Relaxed structures: amorphous SiO2/HfO2 with an oxide layer of 75% Gd and 25% Al

Each slab has the added oxide between SiO2 below and HfO2 above. Learned potentials melted, quenched and relaxed it. DFT then relaxed only its middle, for up to 12 steps.

A slab (Al2Gd6Hf24O108Si24), relaxed in r2SCAN:
164
Lattice="10.5 0 0 0 10.5 0 0 0 29" pbc="T T F"
O 5.676 0.878 5.107
O 5.989 3.707 5.24
O 4.788 8.552 5.323
O 7.83 5.786 5.515
O 5.156 6.067 5.87
Si 5.198 10.013 5.927
Si 5.959 2.256 5.99
Si 6.423 5.077 6.016
O -0.001 6.681 5.962
O 2.629 6.923 6.002
Si 4.192 7.309 6.229
O 2.158 2.069 6.384
O 1.403 4.589 6.379
Si 8.938 6.659 6.37
O 8.448 8.192 6.363
O 8.978 0.225 6.598
O 7.445 2.252 6.613
O 3.774 10.405 6.596
Si 1.363 6.176 6.702
O 10.113 2.678 6.905
O 6.44 9.789 6.948
O 4.737 2.256 7.09
Si 1.163 3.161 7.066
Si 3.377 1.341 7.18
Si 8.837 1.728 7.21
Si 8.029 9.513 7.156
O 6.666 4.734 7.61
O 4.245 7.67 7.827
O 8.926 6.031 7.88
O 1.363 6.406 8.33
O 6.693 7.176 8.451
O 1.645 3.34 8.621
Si 7.486 5.762 8.564
O 2.813 1.052 8.677
O 8.643 1.626 8.818
O 8.263 9.516 8.766
Si 5.213 7.354 9.068
Si 7.87 0.38 9.614
O 6.205 0.59 9.628
Si 2.148 2.183 9.638
O 1.701 8.954 9.567
Si 1.39 7.328 9.699
O 7.633 5.2 10.046
O 4.803 6.118 10.014
O 5.251 8.687 9.956
O 1.143 1.088 10.318
O 10.476 7.314 10.513
Si 5.192 10.164 10.517
Si 1.966 10.191 10.581
O 3.272 2.698 10.664
O 2.455 6.74 10.732
O 3.601 10.44 10.851
O 8.238 0.083 11.161
Si 3.864 6.245 11.376
Si 7.906 5.175 11.646
O 9.135 4.105 11.834
O 1.291 3.472 11.954
Si 2.919 3.382 12.107
O 3.627 4.816 12.088
O 8.521 6.678 12.1
Si 10.101 7.045 12.066
O 1.556 9.966 12.138
O 5.745 10.265 12.055
O 4.464 7.311 12.398
Si 0.039 4.221 12.649
O 6.637 5.112 12.584
Si 7.359 10.427 12.562
O 0.433 5.805 12.663
O 10.373 8.26 13.128
O 7.41 1.299 13.354
O 3.348 2.404 13.351
O 7.632 9.059 13.376
Gd 3.755 10.457 13.456
Gd 6.207 7.05 13.606
Si 0.986 9.401 13.559
O 10.389 3.694 14.138
O 2.33 8.963 14.281
O 0.148 10.375 14.545
O 4.964 9.28 14.814
O 3.177 4.734 15.07
Gd 9.117 8.827 15.246
Gd 7.393 2.125 15.302
O 5.572 5.912 15.445
Hf 3.346 2.838 15.46
O 3.042 0.697 15.587
O 8.322 4.956 15.586
Hf 10.217 4.556 15.895
O 7.239 7.845 15.933
O 7.654 10.473 15.866
O 5.274 2.41 15.999
O 0.045 6.654 15.973
Al 6.298 9.389 15.96
O 1.394 3.062 16.341
Al 3.642 9.443 16.319
O 3.165 7.657 16.424
O 9.247 2.511 16.465
Hf 3.862 5.806 16.593
Gd 0.827 0.821 16.71
Hf 7.093 5.973 16.757
O 10.244 9.203 17.207
Hf 1.242 7.575 17.3
O 5.199 9.591 17.286
O 3.672 3.746 17.453
O 2.323 9.647 17.617
O 2.02 5.715 17.673
O 6.929 4.03 17.771
O 10.141 4.291 17.976
Hf 5.313 2.698 18.137
O 5.402 6.117 18.05
O 7.036 1.558 18.328
Hf 1.786 3.686 18.32
Hf 8.692 2.619 18.385
O 1.903 1.721 18.627
O 8.061 6.282 18.635
O 9.769 0.967 18.657
O 0.141 7.316 19.005
O 4.495 1.204 19.082
Hf 9.89 9.544 19.242
Gd 6.188 10.136 19.264
Hf 2.89 0.021 19.48
Hf 6.469 5.236 19.537
Hf 9.858 5.582 19.565
O 5.056 3.878 19.801
O 8.113 9.173 19.936
O 8.245 4.059 19.974
O 0.96 4.299 20.017
O 4.365 9.246 20.008
O 1.179 9.526 20.031
O 2.855 0.089 21.618
O 6.355 0.093 21.619
O 9.848 0.094 21.619
O 2.856 5.339 21.617
O 6.354 5.343 21.617
O 9.847 5.343 21.618
O 2.86 2.814 21.809
O 6.36 2.816 21.815
O 9.859 2.818 21.815
O 2.86 8.064 21.811
O 6.361 8.067 21.815
O 9.858 8.068 21.815
Hf 1.11 3.93 22.102
Hf 4.609 3.931 22.102
Hf 8.108 3.933 22.105
Hf 1.11 9.18 22.102
Hf 4.611 9.181 22.103
Hf 8.108 9.184 22.106
Hf 2.86 1.344 23.202
Hf 6.359 1.346 23.205
Hf 9.858 1.347 23.204
Hf 2.86 6.593 23.2
Hf 6.36 6.594 23.204
Hf 9.858 6.597 23.203
O 1.106 0.051 23.572
O 4.61 0.051 23.574
O 8.105 0.054 23.579
O 1.112 2.492 23.628
O 4.607 2.493 23.629
O 8.111 2.496 23.63
O 1.106 5.301 23.57
O 4.609 5.3 23.573
O 8.104 5.303 23.577
O 1.112 7.742 23.628
O 4.609 7.742 23.629
O 8.111 7.745 23.631

A slab (Al2Gd6Hf24O108Si24), relaxed in r2SCAN:
164
Lattice="10.5 0 0 0 10.5 0 0 0 29" pbc="T T F"
O 1.223 1.496 5.339
O 0.797 4.043 5.332
O 8.543 4.627 5.308
O 10.306 6.548 5.33
O 3.434 2.932 5.623
O 5.775 4.204 5.569
O 0.224 9.252 5.668
Si 10.056 5 5.812
Si 1.808 2.898 5.948
Si 1.114 0.074 6.12
Si 7.151 4.893 6.132
O 6.842 6.506 6.164
O 2.092 7.518 6.16
Si 0.482 7.724 6.212
O 2.669 10.062 6.174
Si 4.738 3.371 6.526
O 4.549 8.046 6.47
Si 3.081 8.616 6.808
Si 5.918 7.465 7.101
O 5.706 2.26 7.296
O 10.038 4.964 7.444
O 0.391 0.531 7.489
O 1.788 3.089 7.586
O 7.397 4.171 7.579
O 6.677 8.809 7.583
O 8.363 1.619 7.674
O 4.088 4.281 7.722
O 0.072 7.45 7.788
Si 7.131 2.637 8.063
Si 9.507 0.617 8.296
O 1.87 5.605 8.448
O 5.611 6.534 8.393
O 2.691 8.867 8.373
O 8.942 9.605 8.401
Si 2.647 4.184 8.458
Si 0.286 5.98 8.468
Si 7.537 9.067 8.929
O 7.027 2.803 9.643
O 6.764 10.328 9.68
O 9.899 1.176 9.778
O 10.159 5.816 9.929
O 7.258 7.816 9.922
Si 3.296 8.882 9.887
O 2.915 3.737 9.986
Si 5.834 6.93 9.959
O 4.091 10.284 10.139
O 4.41 7.741 10.236
Si 5.574 10.417 10.799
O 2.008 8.84 10.875
O 6.119 5.819 11.054
Si 6.947 2.406 11.159
Si 9.732 1.075 11.383
O 5.621 1.46 11.418
Si 2.804 4.265 11.512
Si 0.014 5.815 11.532
O 8.148 1.44 11.675
O 1.566 5.302 11.651
O 10.306 10.067 11.803
O 10.475 7.418 11.901
Si 0.801 8.774 11.955
O 5.813 9.458 12.03
O 4.053 5.143 12.114
O 6.648 3.631 12.157
O 0.009 2.074 12.347
Si 5.677 5.002 12.505
O 9.55 4.989 12.467
O 2.746 3.071 12.57
O 1.515 8.904 13.439
Gd 1.832 1.242 13.479
O 6.266 6.08 13.612
Gd 6.414 8.329 13.739
Gd 5.753 1.748 13.856
Gd 9.542 3.482 14.054
O 5.18 4.004 14.063
O 3.78 1.094 14.47
Gd 2.828 4.574 14.533
O 1.378 6.345 14.542
O 7.831 2.185 14.596
O 1.146 3.021 14.725
Si 1.526 7.914 14.79
O 6.191 10.226 14.889
O 8.164 8.137 15.029
O 8.284 5.115 15.317
O 0.953 0.567 15.365
O 2.958 8.266 15.521
Hf 6.205 5.019 15.559
O 4.367 5.952 15.723
O 0.268 8.38 15.747
O 5.441 8.107 16.033
Hf 9.24 6.687 16.064
Gd 4.232 10.321 16.215
O 6.095 3.102 16.334
Al 10.394 10.047 16.301
O 8.677 10.439 16.392
Hf 7.9 1.836 16.544
O 9.677 2.677 16.566
O 2.473 3.921 16.607
Si 3.981 7.374 16.582
Hf 1.169 2.226 16.714
Hf 7.19 9.034 16.67
O 6.279 0.316 17.318
O 7.748 7.09 17.262
O 2.99 1.182 17.412
O 10.426 5.976 17.487
O 0.349 0.46 17.745
O 3.011 6.465 17.665
O 6.255 5.193 17.8
O 3.943 8.581 17.883
Al 5.923 3.494 18.105
Hf 2.721 4.561 18.427
O 9.633 8.52 18.383
O 7.151 2.309 18.541
O 1.616 2.978 18.799
O 6.764 8.825 18.793
O 4.316 3.394 18.865
Hf 6.793 6.803 19.124
Hf 10.359 6.856 19.227
Hf 6.731 0.393 19.285
Hf 3.13 1.628 19.33
Hf 3.132 7.562 19.435
Hf 10.463 10.025 19.404
O 1.327 8.396 19.56
O 1.727 5.873 19.784
O 8.536 6.119 19.844
O 4.904 6.396 19.813
O 8.636 0.281 19.891
O 4.856 0.604 19.865
O 1.663 0.483 19.971
O 3.277 1.95 21.505
O 6.782 1.95 21.505
O 10.271 1.953 21.51
O 3.287 7.205 21.511
O 6.781 7.203 21.514
O 10.28 7.205 21.519
O 3.281 4.676 21.696
O 6.78 4.675 21.705
O 10.278 4.679 21.708
O 3.277 9.924 21.704
O 6.781 9.922 21.706
O 10.276 9.925 21.711
Hf 1.527 0.542 21.994
Hf 5.029 0.538 21.988
Hf 8.527 0.542 21.994
Hf 1.531 5.795 21.995
Hf 5.031 5.794 21.993
Hf 8.528 5.795 22
Hf 3.279 3.207 23.087
Hf 6.778 3.202 23.091
Hf 10.277 3.207 23.095
Hf 3.28 8.456 23.097
Hf 6.779 8.455 23.101
Hf 10.278 8.458 23.104
O 1.527 1.915 23.461
O 5.03 1.911 23.457
O 8.525 1.912 23.468
O 1.532 4.355 23.517
O 5.026 4.353 23.517
O 8.526 4.354 23.525
O 1.537 7.163 23.469
O 5.03 7.16 23.47
O 8.528 7.162 23.476
O 1.528 9.606 23.525
O 5.028 9.604 23.521
O 8.526 9.606 23.529

A slab (Al2Gd6Hf24O108Si24), relaxed in r2SCAN:
164
Lattice="10.5 0 0 0 10.5 0 0 0 29" pbc="T T F"
O 4.267 8.167 5.232
O 5.078 5.465 5.286
O 4.216 2.88 5.361
O 3.462 0.288 5.475
O 9.48 2.924 5.672
O 6.843 3.628 5.725
O 1.594 2.156 5.755
Si 5.203 6.975 5.911
O 1.657 8.867 5.871
Si 3.172 1.799 6.032
Si 5.261 3.991 5.986
O 6.788 7.422 6.014
Si 3.259 9.254 5.982
O 10.28 0.239 6.108
O 8.656 5.58 6.195
O 9.494 8.159 6.244
Si 0.085 1.847 6.304
Si 8.335 3.964 6.299
Si 0.212 9.227 6.595
Si 8.275 7.118 6.676
O 4.516 6.729 7.351
O 3.427 1.845 7.643
O 4.916 3.97 7.598
O 3.715 9.208 7.553
O 0.013 2.103 7.905
O 8.313 3.641 7.88
O 0.502 9.185 8.213
O 8.092 7.309 8.296
Si 3.869 7.798 8.351
Si 4.4 2.756 8.571
Si 9.313 2.744 8.773
O 2.362 7.375 8.779
O 5.733 1.923 8.966
Si 0.951 7.97 9.22
O 10.385 6.736 9.254
O 10.282 3.754 9.65
O 3.614 3.514 9.737
Si 8.821 6.886 9.666
O 4.66 7.879 9.778
O 8.559 1.856 9.852
O 8.136 5.578 10.321
Si 6.006 1.936 10.612
O 8.744 8.136 10.735
O 0.895 8.611 10.72
O 6.675 3.387 11.029
O 1.749 2.413 11.149
Si 0.478 3.464 11.055
O 5.634 5.797 11.096
O 9.633 0.054 11.155
O 6.952 0.754 11.193
Si 3.306 2.909 11.212
Si 6.978 4.958 11.28
Si 4.714 7.147 11.251
O 4.534 1.84 11.383
Si 9.999 9.019 11.417
Si 8.704 1.356 11.466
O 0.996 4.901 11.615
O 3.221 6.605 11.665
O 9.781 2.73 11.947
O 3.35 4.088 12.305
Si 2.369 5.414 12.382
O 5.454 8.061 12.365
O 7.601 5.018 12.811
Gd 7.238 9.437 12.764
O 9.786 8.752 12.969
O 8.322 1.197 13.105
O 1.896 5.752 13.869
O 3.201 8.71 13.889
Gd 8.911 3.142 14.098
O 7.543 7.515 14.126
O 3.599 0.918 14.225
Si 7.646 5.908 14.226
O 6.264 9.935 14.611
O 4.263 3.72 14.769
O 9.126 5.572 14.825
Gd 4.977 7.853 14.846
Si 2.982 9.97 14.823
Gd 9.778 7.909 14.935
Si 3.746 2.224 15.148
O 6.421 5.364 15.097
O 1.43 10.319 15.225
O 7.146 2.6 15.325
O 2.237 2.515 15.738
O 8.806 9.782 15.727
O 10.023 2.359 15.791
Al 5.845 3.811 15.75
Gd 2.268 4.893 15.788
Hf 7.228 0.577 15.886
Al 0.932 1.32 15.947
O 3.96 6.206 16.097
O 3.929 9.55 16.111
O 4.87 2.047 16.327
O 0.23 7.444 16.986
O 6.15 0.145 17.517
O 5.713 4.25 17.544
O 0.613 0.963 17.646
O 0.546 4.412 17.607
O 8.419 1.061 17.741
O 5.651 7.799 17.694
O 8.488 4.318 17.796
Gd 9.638 9.526 17.833
O 3.193 4.3 17.901
O 8.356 7.615 17.872
Hf 9.742 2.656 18.022
O 3.159 7.808 18.017
O 3.386 0.838 18.097
Hf 9.678 6.035 18.072
Hf 4.443 6.146 18.05
Hf 4.436 9.484 18.107
Hf 4.387 2.633 18.228
Hf 7.113 0.678 19.333
Hf 7.124 4.277 19.297
Hf 7.002 7.774 19.326
O 0.753 9.495 19.338
Hf 1.83 0.787 19.365
O 5.959 2.44 19.397
Hf 1.77 4.353 19.373
Hf 1.838 7.828 19.438
O 0.659 2.609 19.493
O 5.955 5.975 19.465
O 0.634 6.162 19.471
O 5.869 9.511 19.654
O 8.41 9.583 19.747
O 8.475 2.594 19.774
O 3.183 6.008 19.81
O 8.463 5.96 19.808
O 3.137 2.633 19.853
O 3.184 9.555 19.855
O 2.034 0.8 21.456
O 7.283 0.797 21.457
O 2.034 4.298 21.458
O 7.281 4.3 21.458
O 2.033 7.8 21.455
O 7.284 7.795 21.456
O 4.561 0.8 21.657
O 9.813 0.796 21.656
O 4.561 4.302 21.656
O 9.811 4.294 21.657
O 4.562 7.8 21.654
O 9.812 7.797 21.654
Hf 8.7 2.545 21.942
Hf 3.451 2.55 21.941
Hf 8.701 6.046 21.941
Hf 3.45 6.051 21.941
Hf 3.451 9.549 21.941
Hf 8.702 9.548 21.941
Hf 0.789 0.795 23.044
Hf 6.036 0.798 23.043
Hf 0.787 4.294 23.044
Hf 6.036 4.299 23.044
Hf 0.786 7.795 23.042
Hf 6.039 7.798 23.043
O 2.085 2.547 23.414
O 7.331 2.547 23.413
O 2.085 6.049 23.415
O 7.335 6.051 23.415
O 2.085 9.547 23.414
O 7.333 9.55 23.413
O 10.143 2.545 23.469
O 4.891 2.552 23.469
O 10.144 6.046 23.466
O 4.894 6.052 23.468
O 4.893 9.548 23.468
O 10.143 9.546 23.468

A slab (Al2Gd6Hf24O108Si24), relaxed in r2SCAN:
164
Lattice="10.5 0 0 0 10.5 0 0 0 29" pbc="T T F"
O 6.141 0.869 5.311
O 4.824 8.987 5.432
O 6.362 3.542 5.538
O 5.346 5.989 5.489
O 8.602 1.873 5.598
O 3.577 0.885 5.931
Si 7.016 2.098 5.938
Si 4.957 0.007 6.039
O 0.947 1.643 6.072
O 10.083 3.88 6.061
O 9.335 6.486 6.122
Si 5.143 7.518 6.099
O 1.465 5.712 6.165
Si 9.977 2.309 6.407
Si 5.979 4.816 6.467
Si 10.425 5.354 6.617
O 6.708 7.78 6.579
O 1.809 9.721 6.724
Si 2.174 0.802 6.752
Si 7.979 6.825 6.997
O 3.753 7.246 6.962
O 7.331 5.355 7.187
Si 2.366 6.455 7.316
O 6.782 2.084 7.551
O 5.356 10.391 7.637
O 5.014 4.557 7.748
O 1.222 7.476 7.861
O 9.706 1.882 7.953
Si 1.21 9.049 8.071
O 10.347 5.186 8.233
O 2.41 1.189 8.348
O 8.545 7.534 8.317
O 10.334 9.829 8.347
Si 6.513 0.741 8.408
O 2.702 5.34 8.443
O 7.905 10.429 8.426
Si 9.359 0.531 8.787
Si 4.13 4.897 9.064
O 2.124 9.351 9.391
Si 2.435 0.389 9.768
Si 10.49 4.985 9.773
O 6.036 1.085 9.922
O 0.519 3.478 9.916
O 4.931 6.016 9.921
Si 8.582 7.054 9.927
O 3.765 3.739 10.133
O 8.947 5.42 10.237
O 9.171 1.07 10.266
O 7.102 7.323 10.486
O 1.016 5.923 10.574
O 3.739 0.323 10.708
O 1.285 1.095 10.66
O 9.719 7.751 10.877
Si 0.915 2.574 11.164
Si 5.885 6.482 11.17
Si 5.135 0.976 11.271
Si 0.409 6.922 11.748
Si 8.987 1.448 11.801
Si 3.674 3.606 11.762
O 4.793 2.437 11.996
O 7.554 2.05 12.128
O 10.07 2.7 12.107
O 2.123 3.105 12.085
O 6.499 5.259 12.071
O 5.067 7.381 12.232
O 1.598 7.822 12.277
O 5.557 0.175 12.596
O 9.671 0.23 12.563
O 3.7 4.825 12.784
O 10.308 5.832 12.855
Gd 3.413 8.792 12.942
Gd 8.413 4.486 12.995
O 1.942 10.421 13.464
Si 0.34 0.006 13.668
Hf 6.391 1.816 13.906
Gd 5.199 5.86 14.061
Gd 1.568 4.64 14.191
O 10.219 9.098 14.243
O 8.056 2.767 14.479
O 5.352 3.317 14.583
O 7.47 5.692 14.606
O 3.512 7.32 14.568
O 0.28 1.225 14.752
O 2.722 3.067 15.254
O 6.287 0.59 15.435
O 6.206 8.114 15.494
O 10.376 4.28 15.617
Si 10.245 9.004 15.847
Gd 2.238 0.943 15.913
O 1.928 5.847 15.939
Hf 7.761 7.062 15.886
O 3.751 9.63 15.933
Al 4.284 3.415 15.985
Gd 9.426 2.303 16.17
O 9.627 7.541 16.199
O 1.29 9.177 16.264
Hf 2.707 7.689 16.36
O 4.829 5.039 16.507
O 9.333 10.185 16.458
Hf 5.594 9.702 16.577
O 4.28 2.172 17.254
Hf 0.492 5.25 17.319
O 0.822 1.64 17.482
O 7.42 6.428 17.727
O 4.265 7.485 17.718
O 7.997 1.497 17.838
O 1.109 7.118 17.835
O 7.241 9.157 17.932
Al 8.582 10.353 18.014
Hf 5.613 5.727 18.197
O 9.51 3.838 18.276
O 1.671 4.244 18.439
O 4.811 10.187 18.545
O 6.364 4.144 18.945
Hf 4.457 1.568 19.088
O 9.483 9.303 19.131
O 2.306 9.462 19.081
Hf 0.843 2.602 19.178
Hf 7.93 2.851 19.31
Hf 7.952 7.832 19.36
Hf 0.82 8.229 19.414
Hf 3.965 8.476 19.463
O 2.602 1.717 19.825
O 9.597 6.841 19.822
O 5.994 7.124 19.791
O 6.252 1.65 19.898
O 9.602 1.757 19.919
O 2.596 7.082 19.95
O 0.852 2.915 21.487
O 4.346 2.917 21.485
O 7.854 2.914 21.484
O 0.851 8.164 21.482
O 4.346 8.167 21.482
O 7.854 8.165 21.48
O 0.855 0.388 21.677
O 4.354 0.392 21.676
O 7.855 0.39 21.678
O 0.857 5.637 21.678
O 4.354 5.641 21.677
O 7.856 5.638 21.672
Hf 2.604 1.509 21.97
Hf 6.105 1.507 21.968
Hf 9.606 1.506 21.97
Hf 2.604 6.758 21.968
Hf 6.106 6.756 21.963
Hf 9.607 6.755 21.965
Hf 0.855 4.171 23.071
Hf 4.354 4.174 23.068
Hf 7.856 4.173 23.065
Hf 0.854 9.42 23.067
Hf 4.353 9.423 23.066
Hf 7.855 9.419 23.065
O 2.603 2.881 23.442
O 6.103 2.882 23.436
O 9.605 2.879 23.44
O 2.602 8.131 23.438
O 6.104 8.13 23.431
O 9.604 8.128 23.434
O 2.605 0.073 23.496
O 6.104 0.071 23.495
O 9.605 0.069 23.496
O 2.607 5.324 23.498
O 6.107 5.322 23.492
O 9.603 5.322 23.494

A slab (Al2Gd6Hf24O108Si24), relaxed in r2SCAN:
164
Lattice="10.5 0 0 0 10.5 0 0 0 29" pbc="T T F"
O 1.266 4.502 5.225
O 0.423 7.21 5.333
O 9.204 5.132 5.402
O 2.024 1.841 5.55
O 6.231 4.824 5.59
O 1.295 9.807 5.618
O 7.524 7.031 5.658
O 6.347 9.361 5.739
Si 0.225 5.643 5.789
O 9.134 9.117 5.773
O 3.734 3.728 5.934
Si 7.704 5.474 5.996
Si 2.143 3.384 6.054
Si 0.193 8.676 6.058
O 3.873 10.435 6.142
Si 7.675 8.526 6.22
Si 2.305 0.413 6.284
Si 4.957 4.532 6.618
Si 5.14 9.681 6.815
O 4.251 5.845 7.256
O 0.579 5.734 7.383
O 7.866 5.01 7.545
O 1.551 3.405 7.596
O 4.654 8.32 7.554
O 0.396 8.59 7.65
O 5.615 3.677 7.835
O 7.579 8.41 7.845
O 2.048 0.667 7.867
O 5.914 10.472 8.016
O 7.849 2.363 8.284
Si 4.088 7.032 8.344
Si 7.139 3.821 8.364
Si 1.022 4.642 8.507
O 2.556 7.418 8.694
Si 7.001 9.549 8.84
Si 1.189 8.236 8.998
O 8.203 0.014 9.383
Si 1.977 0.578 9.489
O 10.301 4.433 9.588
Si 7.951 1.584 9.693
O 2.1 4.882 9.738
O 4.75 6.518 9.707
O 0.653 1.418 9.793
O 1.704 9.524 9.833
O 7.106 4.425 9.855
O 0.14 7.388 9.925
O 6.411 8.797 10.145
O 3.091 1.169 10.541
O 6.594 1.796 10.517
O 9.01 2.242 10.705
Si 0.894 4.612 10.838
Si 0.007 1.921 11.169
Si 7.367 5.038 11.31
O 8.679 5.98 11.305
Si 4.634 6.361 11.319
Si 9.985 6.969 11.377
Si 5.754 8.983 11.621
O 5.035 10.394 11.611
O 0.821 3.244 11.675
O 6.132 5.953 11.811
Si 4.016 1.097 11.905
O 0.641 5.826 11.908
O 4.562 7.897 11.938
O 3.522 5.522 12.04
Si 6.575 2.282 12.097
O 4.933 2.409 12.255
O 7.278 3.764 12.333
O 9.81 8.189 12.342
O 10.445 0.886 12.381
O 6.802 8.724 12.814
Gd 8.69 10.011 12.989
O 7.295 1.255 13.069
O 3.254 0.746 13.299
Gd 2.274 5.46 13.82
O 2.002 3.173 14.137
Gd 1.141 1.068 14.274
Gd 5.49 7.725 14.477
O 3.141 7.437 14.811
Al 4.002 0.348 14.934
O 9.679 10.138 14.881
O 5.233 9.676 15.003
O 3.933 4.667 15.371
O 2.484 9.984 15.37
O 1.113 5.132 15.755
O 6.738 6.311 15.81
Si 2.367 8.438 15.839
Gd 5.899 4.257 15.904
O 3.988 1.728 16.044
Hf 2.284 3.54 16.038
O 0.759 8.169 15.991
O 0.816 1.993 16.201
Al 9.822 9.188 16.309
O 8.976 7.887 17.16
O 2.861 8.098 17.39
Gd 0.47 6.378 17.495
O 6.105 2.754 17.647
O 9.636 10.347 17.696
O 9.062 5.247 17.787
O 5.672 5.295 17.85
Hf 7.493 6.652 17.823
O 5.738 7.844 17.825
O 2.415 2.714 17.939
O 2.555 5.35 17.901
O 2.362 0.222 18.005
O 5.88 0.205 17.995
O 9.242 2.445 17.959
Hf 4.116 1.389 18.121
Hf 0.62 1.456 18.128
Hf 4.117 6.658 18.277
Hf 7.56 1.47 18.352
O 0.627 8.135 19.114
Hf 5.877 4.014 19.434
Hf 9.319 4.02 19.377
Hf 2.327 4.072 19.446
O 7.671 8.104 19.387
Hf 5.847 9.216 19.359
Hf 9.417 9.163 19.391
Hf 2.328 9.276 19.364
O 4.214 2.847 19.537
O 0.59 2.88 19.572
O 4.016 8.082 19.682
O 4.121 0.095 19.828
O 7.709 0.101 19.824
O 7.537 2.827 19.785
O 0.556 5.331 19.757
O 7.504 5.406 19.767
O 0.557 0.096 19.867
O 4.136 5.382 19.899
O 2.35 4.226 21.487
O 5.853 4.218 21.49
O 9.35 4.221 21.487
O 2.345 9.472 21.487
O 5.851 9.469 21.492
O 9.341 9.472 21.49
O 2.35 1.496 21.689
O 5.851 1.493 21.695
O 9.348 1.497 21.691
O 2.348 6.749 21.673
O 5.847 6.742 21.68
O 9.345 6.746 21.677
Hf 0.597 0.382 21.976
Hf 4.098 0.382 21.983
Hf 7.599 0.379 21.984
Hf 0.597 5.631 21.965
Hf 4.096 5.629 21.971
Hf 7.597 5.627 21.971
Hf 2.35 2.968 23.073
Hf 5.852 2.964 23.077
Hf 9.352 2.967 23.075
Hf 2.346 8.212 23.066
Hf 5.848 8.21 23.071
Hf 9.346 8.211 23.069
O 0.599 4.257 23.438
O 4.097 4.255 23.443
O 7.602 4.255 23.445
O 0.593 9.501 23.441
O 4.093 9.5 23.445
O 0.601 1.816 23.504
O 4.099 1.816 23.509
O 7.601 1.814 23.512
O 0.598 7.061 23.493
O 4.095 7.06 23.497
O 7.597 7.058 23.497
O 7.596 9.499 23.451

A slab (Al2Gd6Hf24O108Si24), relaxed in r2SCAN:
164
Lattice="10.5 0 0 0 10.5 0 0 0 29" pbc="T T F"
O 4.432 2.27 5.141
O 1.666 3.479 5.258
O 6.175 0.134 5.426
O 9.395 3.806 5.485
O 7.003 2.709 5.559
O 8.606 9.774 5.81
Si 5.783 1.675 5.868
Si 3.135 2.977 5.874
O 7.207 5.324 6.101
O 6.801 7.912 6.083
O 0.163 8.031 6.133
Si 0.353 3.848 6.209
Si 7.929 3.869 6.211
Si 7.053 9.508 6.252
O 0.58 0.2 6.366
O 3.737 4.37 6.439
Si 10.016 9.482 6.549
O 2.503 6.864 6.586
O 0.433 5.36 6.826
O 2.725 1.775 6.879
Si 6.63 6.561 6.988
Si 0.928 6.899 7.039
Si 3.577 5.791 7.185
O 5.041 6.431 7.276
Si 1.262 1.297 7.369
O 0.365 2.667 7.356
O 5.627 1.62 7.502
O 8.175 3.65 7.798
O 6.676 9.743 7.825
O 9.646 9.429 8.117
O 7.392 6.573 8.432
Si 6.426 0.661 8.56
O 2.892 5.455 8.616
O 0.65 7.372 8.594
O 1.536 0.612 8.798
O 7.923 1.244 8.823
Si 8.264 2.763 9.11
Si 10.256 8.523 9.34
O 5.118 4.944 9.713
Si 8.173 6.509 9.826
O 9.675 2.821 9.88
O 9.276 5.347 9.928
O 5.679 0.57 9.955
Si 3.702 5.665 10.032
O 7.126 3.39 10.085
O 8.914 7.893 10.119
Si 1.877 1.03 10.355
O 2.402 2.607 10.372
O 3.966 7.207 10.53
O 0.636 9.015 10.55
O 3.193 0.131 10.674
Si 6.299 4.589 10.721
Si 9.762 4.107 10.853
O 7.105 6.028 11.002
Si 4.686 0.336 11.193
O 0.73 4.472 11.291
O 3.135 4.925 11.352
O 0.865 0.981 11.589
Si 2.107 3.67 11.562
O 5.064 9.389 11.856
Si 4.218 7.97 11.957
O 8.84 3.864 12.146
O 4.766 1.595 12.223
O 5.838 4.18 12.202
Gd 0.689 8.023 12.473
O 2.863 8.315 12.777
Si 5.564 2.762 13.065
O 2.131 3.146 13.088
O 5.079 7.146 13.072
O 7.052 2.084 13.203
Si 8.4 2.99 13.475
Gd 6.99 6.15 13.641
Gd 0.932 1.061 13.714
O 9.128 6.945 13.749
O 10.362 9.558 13.687
O 1.154 6.089 13.909
O 9.576 2.113 14.072
O 4.77 3.376 14.297
O 7.776 4.211 14.342
Gd 2.918 4.47 14.745
Si 10.285 6.219 14.734
Gd 4.178 8.555 14.834
O 2.521 10.038 15.089
Gd 8.906 9.127 15.248
O 6.593 8.532 15.34
O 9.878 4.919 15.571
O 3.434 6.733 15.793
O 7.01 6 15.883
O 10.355 7.446 15.882
Al 8.156 4.605 16.07
O 10.383 0.117 16.207
O 2.706 2.824 16.175
Al 1.431 9.781 16.365
O 7.52 3.064 16.681
Hf 6.503 7.528 17.095
O 4.653 8.682 17.27
O 8.467 8.143 17.5
O 1.562 8.416 17.512
O 8.339 0.297 17.723
O 8.705 5.453 17.724
O 1.734 0.38 17.777
O 5.011 1.005 17.812
Hf 3.108 1.928 17.805
O 1.53 5.824 17.79
Hf 3.263 7.091 17.769
Hf 10.225 1.365 17.948
O 5.079 6.125 17.873
Hf 10.199 6.899 17.868
Hf 6.953 1.807 18.021
O 1.112 2.782 18.458
O 8.908 2.59 18.831
O 3.541 3.505 18.915
O 6.551 8.529 19.052
Hf 4.925 9.807 19.14
O 6.466 3.361 19.183
Hf 8.357 9.431 19.225
Hf 1.645 4.512 19.286
Hf 5.078 4.8 19.349
O 10.239 8.322 19.337
Hf 8.343 4.423 19.354
O 3.312 8.474 19.419
Hf 1.591 9.515 19.355
O 10.312 0.356 19.653
O 10.273 5.451 19.721
O 6.769 0.446 19.771
O 3.225 0.505 19.771
O 3.237 5.817 19.769
O 6.84 5.752 19.856
O 1.513 4.523 21.406
O 5.012 4.526 21.404
O 8.522 4.524 21.405
O 1.514 9.773 21.405
O 5.016 9.777 21.405
O 8.522 9.773 21.405
O 1.514 1.801 21.601
O 5.011 1.804 21.598
O 8.511 1.801 21.603
O 1.51 7.051 21.604
O 5.01 7.053 21.601
O 8.508 7.05 21.603
Hf 3.262 0.69 21.888
Hf 6.76 0.691 21.889
Hf 10.263 0.688 21.888
Hf 3.26 5.94 21.89
Hf 6.759 5.94 21.891
Hf 10.26 5.938 21.891
Hf 1.514 3.275 22.99
Hf 5.011 3.275 22.988
Hf 8.515 3.275 22.989
Hf 1.511 8.525 22.99
Hf 5.011 8.526 22.99
Hf 8.512 8.524 22.99
O 3.264 2.129 23.415
O 6.76 2.13 23.414
O 10.263 2.129 23.412
O 3.261 4.571 23.363
O 6.762 4.569 23.36
O 10.264 4.569 23.365
O 3.262 7.38 23.416
O 6.757 7.379 23.418
O 10.259 7.378 23.415
O 3.261 9.82 23.361
O 6.763 9.82 23.36
O 10.263 9.818 23.363
